Relaxed structures from a DFT study of NH3 adsorbed on bare TiC(100)

They can include metastable forms and reference structures, such as a clean host or a free molecule. Learned potentials proposed many of the starting structures, and made any amorphous part.

A slab (C52H3NTi52), relaxed in r2SCAN+rVV10 with the first 52 atoms held:
108
Lattice="11.0156 0 0 0 11.0156 0 0 0 24" pbc="T T F"
C 0 0 5
Ti 2.118 0.424 5
C 4.237 0.847 5
Ti 6.355 1.271 5
C 8.473 1.695 5
Ti 10.592 2.118 5
C 1.695 2.542 5
Ti 3.813 2.966 5
C 5.931 3.389 5
Ti 8.05 3.813 5
C 10.168 4.237 5
Ti 1.271 4.66 5
C 3.389 5.084 5
Ti 5.508 5.508 5
C 7.626 5.931 5
Ti 9.745 6.355 5
C 0.847 6.779 5
Ti 2.966 7.203 5
C 5.084 7.626 5
Ti 7.203 8.05 5
C 9.321 8.473 5
Ti 0.424 8.897 5
C 2.542 9.321 5
Ti 4.66 9.745 5
C 6.779 10.168 5
Ti 8.897 10.592 5
Ti 0 0 7.16
C 2.118 0.424 7.16
Ti 4.237 0.847 7.16
C 6.355 1.271 7.16
Ti 8.473 1.695 7.16
C 10.592 2.118 7.16
Ti 1.695 2.542 7.16
C 3.813 2.966 7.16
Ti 5.931 3.389 7.16
C 8.05 3.813 7.16
Ti 10.168 4.237 7.16
C 1.271 4.66 7.16
Ti 3.389 5.084 7.16
C 5.508 5.508 7.16
Ti 7.626 5.931 7.16
C 9.745 6.355 7.16
Ti 0.847 6.779 7.16
C 2.966 7.203 7.16
Ti 5.084 7.626 7.16
C 7.203 8.05 7.16
Ti 9.321 8.473 7.16
C 0.424 8.897 7.16
Ti 2.542 9.321 7.16
C 4.66 9.745 7.16
Ti 6.779 10.168 7.16
C 8.897 10.592 7.16
C -0.001 0 9.32
Ti 2.13 0.426 9.303
C 4.237 0.847 9.321
Ti 6.344 1.268 9.304
C 8.474 1.695 9.319
Ti 10.59 2.117 9.293
C 1.696 2.541 9.323
Ti 3.815 2.954 9.303
C 5.93 3.388 9.323
Ti 8.051 3.813 9.292
C 10.168 4.237 9.32
Ti 1.272 4.661 9.292
C 3.389 5.085 9.32
Ti 5.507 5.509 9.293
C 7.626 5.932 9.32
Ti 9.745 6.355 9.294
C 0.847 6.778 9.32
Ti 2.967 7.201 9.293
C 5.084 7.625 9.32
Ti 7.202 8.049 9.292
C 9.321 8.473 9.32
Ti 0.423 8.898 9.292
C 2.543 9.323 9.323
Ti 4.658 9.756 9.303
C 6.777 10.169 9.323
Ti 8.899 10.593 9.293
Ti 0.001 0 11.395
Ti 8.472 1.694 11.395
Ti 1.687 2.547 11.39
Ti 5.936 3.397 11.391
Ti 10.167 4.237 11.396
Ti 3.389 5.082 11.395
Ti 7.626 5.932 11.396
Ti 0.847 6.778 11.396
Ti 5.083 7.628 11.395
Ti 9.322 8.473 11.396
Ti 2.536 9.313 11.391
Ti 6.786 10.163 11.392
C 2.106 0.421 11.513
Ti 4.234 0.847 11.507
C 6.372 1.274 11.511
C 10.592 2.12 11.504
C 3.81 2.979 11.513
C 8.05 3.815 11.504
C 1.269 4.661 11.504
C 5.51 5.508 11.504
C 9.745 6.355 11.504
C 2.964 7.202 11.504
C 7.204 8.049 11.504
C 0.423 8.896 11.504
C 4.664 9.729 11.512
C 8.898 10.59 11.505
N 4.267 0.841 13.797
H 5.182 1.138 14.117
H 3.574 1.469 14.187
H 4.095 10.925 14.155

A slab (C52H3NTi52), relaxed in rev-vdW-DF2 with the first 52 atoms held:
108
Lattice="11.0101 0 0 0 11.0101 0 0 0 23.988" pbc="T T F"
C 0 0 4.997
Ti 2.117 0.424 4.997
C 4.235 0.847 4.997
Ti 6.352 1.27 4.997
C 8.469 1.694 4.997
Ti 10.587 2.117 4.997
C 1.694 2.541 4.997
Ti 3.811 2.965 4.997
C 5.928 3.387 4.997
Ti 8.046 3.811 4.997
C 10.163 4.235 4.997
Ti 1.27 4.658 4.997
C 3.387 5.082 4.997
Ti 5.505 5.505 4.997
C 7.622 5.928 4.997
Ti 9.74 6.352 4.997
C 0.847 6.776 4.997
Ti 2.965 7.199 4.997
C 5.082 7.622 4.997
Ti 7.199 8.046 4.997
C 9.316 8.469 4.997
Ti 0.424 8.893 4.997
C 2.541 9.316 4.997
Ti 4.658 9.74 4.997
C 6.776 10.163 4.997
Ti 8.893 10.587 4.997
Ti 0 0 7.156
C 2.117 0.424 7.156
Ti 4.235 0.847 7.156
C 6.352 1.27 7.156
Ti 8.469 1.694 7.156
C 10.587 2.117 7.156
Ti 1.694 2.541 7.156
C 3.811 2.965 7.156
Ti 5.928 3.387 7.156
C 8.046 3.811 7.156
Ti 10.163 4.235 7.156
C 1.27 4.658 7.156
Ti 3.387 5.082 7.156
C 5.505 5.505 7.156
Ti 7.622 5.928 7.156
C 9.74 6.352 7.156
Ti 0.847 6.776 7.156
C 2.965 7.199 7.156
Ti 5.082 7.622 7.156
C 7.199 8.046 7.156
Ti 9.316 8.469 7.156
C 0.424 8.893 7.156
Ti 2.541 9.316 7.156
C 4.658 9.74 7.156
Ti 6.776 10.163 7.156
C 8.893 10.587 7.156
C 0 0 9.313
Ti 2.128 0.426 9.295
C 4.234 0.847 9.316
Ti 6.341 1.268 9.296
C 8.47 1.694 9.312
Ti 10.585 2.116 9.286
C 1.695 2.54 9.315
Ti 3.813 2.954 9.296
C 5.927 3.386 9.315
Ti 8.046 3.811 9.286
C 10.163 4.234 9.313
Ti 1.271 4.659 9.285
C 3.388 5.082 9.312
Ti 5.504 5.506 9.286
C 7.622 5.929 9.313
Ti 9.74 6.352 9.287
C 0.847 6.775 9.313
Ti 2.965 7.197 9.286
C 5.082 7.622 9.313
Ti 7.198 8.045 9.286
C 9.317 8.469 9.313
Ti 0.423 8.893 9.286
C 2.542 9.318 9.315
Ti 4.656 9.75 9.296
C 6.774 10.164 9.315
Ti 8.894 10.587 9.286
Ti 0.001 0 11.387
Ti 8.468 1.693 11.387
Ti 1.687 2.545 11.383
Ti 5.933 3.394 11.384
Ti 10.162 4.235 11.388
Ti 3.388 5.08 11.387
Ti 7.623 5.929 11.388
Ti 0.846 6.775 11.388
Ti 5.081 7.624 11.387
Ti 9.317 8.469 11.388
Ti 2.535 9.309 11.382
Ti 6.782 10.158 11.383
C 2.104 0.421 11.512
Ti 4.233 0.846 11.493
C 6.368 1.274 11.51
C 10.587 2.119 11.504
C 3.808 2.979 11.511
C 8.046 3.813 11.504
C 1.269 4.659 11.504
C 5.507 5.505 11.504
C 9.74 6.352 11.504
C 2.963 7.199 11.504
C 7.2 8.046 11.504
C 0.423 8.891 11.504
C 4.661 9.726 11.512
C 8.893 10.585 11.504
N 4.263 0.867 13.796
H 5.232 0.929 14.119
H 3.845 0.022 14.194
H 3.755 1.679 14.155

A slab (C52H3NTi52), relaxed in vdW-DF2 with the first 52 atoms held:
108
Lattice="11.2415 0 0 0 11.2415 0 0 0 24.492" pbc="T T F"
C 0 0 5.103
Ti 2.161 0.433 5.103
C 4.324 0.864 5.103
Ti 6.485 1.297 5.103
C 8.647 1.73 5.103
Ti 10.809 2.161 5.103
C 1.73 2.594 5.103
Ti 3.891 3.027 5.103
C 6.053 3.459 5.103
Ti 8.215 3.891 5.103
C 10.376 4.324 5.103
Ti 1.297 4.755 5.103
C 3.459 5.188 5.103
Ti 5.621 5.621 5.103
C 7.782 6.053 5.103
Ti 9.945 6.485 5.103
C 0.864 6.918 5.103
Ti 3.027 7.351 5.103
C 5.188 7.782 5.103
Ti 7.351 8.215 5.103
C 9.512 8.647 5.103
Ti 0.433 9.079 5.103
C 2.594 9.512 5.103
Ti 4.755 9.945 5.103
C 6.918 10.376 5.103
Ti 9.079 10.809 5.103
Ti 0 0 7.307
C 2.161 0.433 7.307
Ti 4.324 0.864 7.307
C 6.485 1.297 7.307
Ti 8.647 1.73 7.307
C 10.809 2.161 7.307
Ti 1.73 2.594 7.307
C 3.891 3.027 7.307
Ti 6.053 3.459 7.307
C 8.215 3.891 7.307
Ti 10.376 4.324 7.307
C 1.297 4.755 7.307
Ti 3.459 5.188 7.307
C 5.621 5.621 7.307
Ti 7.782 6.053 7.307
C 9.945 6.485 7.307
Ti 0.864 6.918 7.307
C 3.027 7.351 7.307
Ti 5.188 7.782 7.307
C 7.351 8.215 7.307
Ti 9.512 8.647 7.307
C 0.433 9.079 7.307
Ti 2.594 9.512 7.307
C 4.755 9.945 7.307
Ti 6.918 10.376 7.307
C 9.079 10.809 7.307
C -0.001 0 9.51
Ti 2.175 0.435 9.49
C 4.324 0.865 9.512
Ti 6.472 1.294 9.491
C 8.648 1.73 9.51
Ti 10.807 2.16 9.477
C 1.732 2.593 9.514
Ti 3.894 3.013 9.49
C 6.051 3.457 9.514
Ti 8.216 3.89 9.477
C 10.376 4.324 9.511
Ti 1.298 4.757 9.477
C 3.459 5.189 9.511
Ti 5.619 5.622 9.478
C 7.782 6.054 9.511
Ti 9.944 6.485 9.479
C 0.865 6.917 9.511
Ti 3.028 7.348 9.478
C 5.189 7.781 9.51
Ti 7.35 8.214 9.477
C 9.513 8.647 9.511
Ti 0.431 9.08 9.477
C 2.596 9.514 9.514
Ti 4.753 9.958 9.491
C 6.916 10.378 9.514
Ti 9.081 10.81 9.478
Ti 0.002 0.001 11.619
Ti 8.645 1.729 11.618
Ti 1.72 2.601 11.614
Ti 6.059 3.468 11.614
Ti 10.375 4.324 11.619
Ti 3.459 5.187 11.619
Ti 7.783 6.055 11.619
Ti 0.864 6.917 11.619
Ti 5.188 7.785 11.618
Ti 9.513 8.647 11.619
Ti 2.588 9.504 11.615
Ti 6.926 10.371 11.615
C 2.147 0.429 11.741
Ti 4.323 0.868 11.739
C 6.501 1.3 11.741
C 10.809 2.164 11.732
C 3.888 3.039 11.742
C 8.215 3.893 11.732
C 1.295 4.756 11.732
C 5.623 5.62 11.732
C 9.944 6.485 11.732
C 3.024 7.349 11.733
C 7.353 8.214 11.732
C 0.432 9.077 11.732
C 4.76 9.927 11.739
C 9.08 10.806 11.732
N 4.333 0.834 14.102
H 4.481 11.122 14.428
H 3.452 1.165 14.491
H 5.082 1.413 14.479

A slab (C52H3NTi52), relaxed in RPBE with the first 52 atoms held:
108
Lattice="11.1137 0 0 0 11.1137 0 0 0 24.2136" pbc="T T F"
C 0 0 5.045
Ti 2.137 0.428 5.045
C 4.275 0.855 5.045
Ti 6.412 1.282 5.045
C 8.548 1.71 5.045
Ti 10.686 2.137 5.045
C 1.71 2.565 5.045
Ti 3.847 2.992 5.045
C 5.984 3.419 5.045
Ti 8.122 3.847 5.045
C 10.258 4.275 5.045
Ti 1.282 4.702 5.045
C 3.419 5.129 5.045
Ti 5.557 5.557 5.045
C 7.694 5.984 5.045
Ti 9.832 6.412 5.045
C 0.855 6.839 5.045
Ti 2.992 7.267 5.045
C 5.129 7.694 5.045
Ti 7.267 8.122 5.045
C 9.404 8.548 5.045
Ti 0.428 8.976 5.045
C 2.565 9.404 5.045
Ti 4.702 9.832 5.045
C 6.839 10.258 5.045
Ti 8.976 10.686 5.045
Ti 0 0 7.224
C 2.137 0.428 7.224
Ti 4.275 0.855 7.224
C 6.412 1.282 7.224
Ti 8.548 1.71 7.224
C 10.686 2.137 7.224
Ti 1.71 2.565 7.224
C 3.847 2.992 7.224
Ti 5.984 3.419 7.224
C 8.122 3.847 7.224
Ti 10.258 4.275 7.224
C 1.282 4.702 7.224
Ti 3.419 5.129 7.224
C 5.557 5.557 7.224
Ti 7.694 5.984 7.224
C 9.832 6.412 7.224
Ti 0.855 6.839 7.224
C 2.992 7.267 7.224
Ti 5.129 7.694 7.224
C 7.267 8.122 7.224
Ti 9.404 8.548 7.224
C 0.428 8.976 7.224
Ti 2.565 9.404 7.224
C 4.702 9.832 7.224
Ti 6.839 10.258 7.224
C 8.976 10.686 7.224
C -0.001 0 9.399
Ti 2.148 0.43 9.384
C 4.274 0.855 9.408
Ti 6.401 1.28 9.383
C 8.549 1.71 9.4
Ti 10.685 2.136 9.372
C 1.711 2.563 9.403
Ti 3.849 2.981 9.383
C 5.983 3.418 9.402
Ti 8.122 3.847 9.372
C 10.258 4.274 9.4
Ti 1.283 4.703 9.371
C 3.419 5.13 9.4
Ti 5.556 5.558 9.372
C 7.694 5.985 9.4
Ti 9.831 6.412 9.373
C 0.855 6.839 9.4
Ti 2.993 7.265 9.372
C 5.13 7.694 9.4
Ti 7.266 8.12 9.371
C 9.404 8.549 9.4
Ti 0.427 8.977 9.371
C 2.566 9.405 9.403
Ti 4.7 9.842 9.383
C 6.838 10.26 9.402
Ti 8.978 10.687 9.372
Ti 0.001 0 11.489
Ti 8.548 1.709 11.489
Ti 1.702 2.57 11.486
Ti 5.99 3.427 11.486
Ti 10.258 4.275 11.491
Ti 3.42 5.128 11.489
Ti 7.695 5.985 11.491
Ti 0.854 6.838 11.491
Ti 5.129 7.695 11.489
Ti 9.405 8.548 11.491
Ti 2.559 9.396 11.486
Ti 6.847 10.253 11.485
C 2.12 0.424 11.622
Ti 4.276 0.854 11.605
C 6.426 1.285 11.624
C 10.686 2.139 11.616
C 3.844 3.008 11.623
C 8.122 3.849 11.616
C 1.28 4.702 11.616
C 5.559 5.557 11.616
C 9.831 6.412 11.616
C 2.99 7.266 11.616
C 7.268 8.121 11.616
C 0.427 8.974 11.616
C 4.705 9.817 11.623
C 8.976 10.684 11.616
N 4.241 0.862 13.986
H 3.325 0.556 14.319
H 4.942 0.239 14.39
H 4.406 1.8 14.354
